Relaxed structures: bilayer BaSb2F12

The layers stand free in vacuum.

One layer alone (1 Ba, 12 F and 2 Sb atoms), relaxed in r2SCAN+rVV10:
15
Lattice="4.8373 0.9994 0 -1.4911 4.7016 0 0 0 32.4" pbc="T T F"
F 1.379 0.376 16.514
F -0.606 2.135 17.235
F 2.51 5.19 17.945
Sb 0.474 0.861 18.051
F 1.773 2.156 18.564
F -0.033 4.288 19.118
F -0.401 1.265 19.745
Ba 2.403 3.993 20.442
F 2.168 1.524 21.467
F -0.272 3.866 21.743
F -0.164 1.234 22.663
F 1.814 4.531 23.015
Sb 1.544 0.564 23.067
F 2.03 1.993 24.138
F -0.502 4.146 24.431
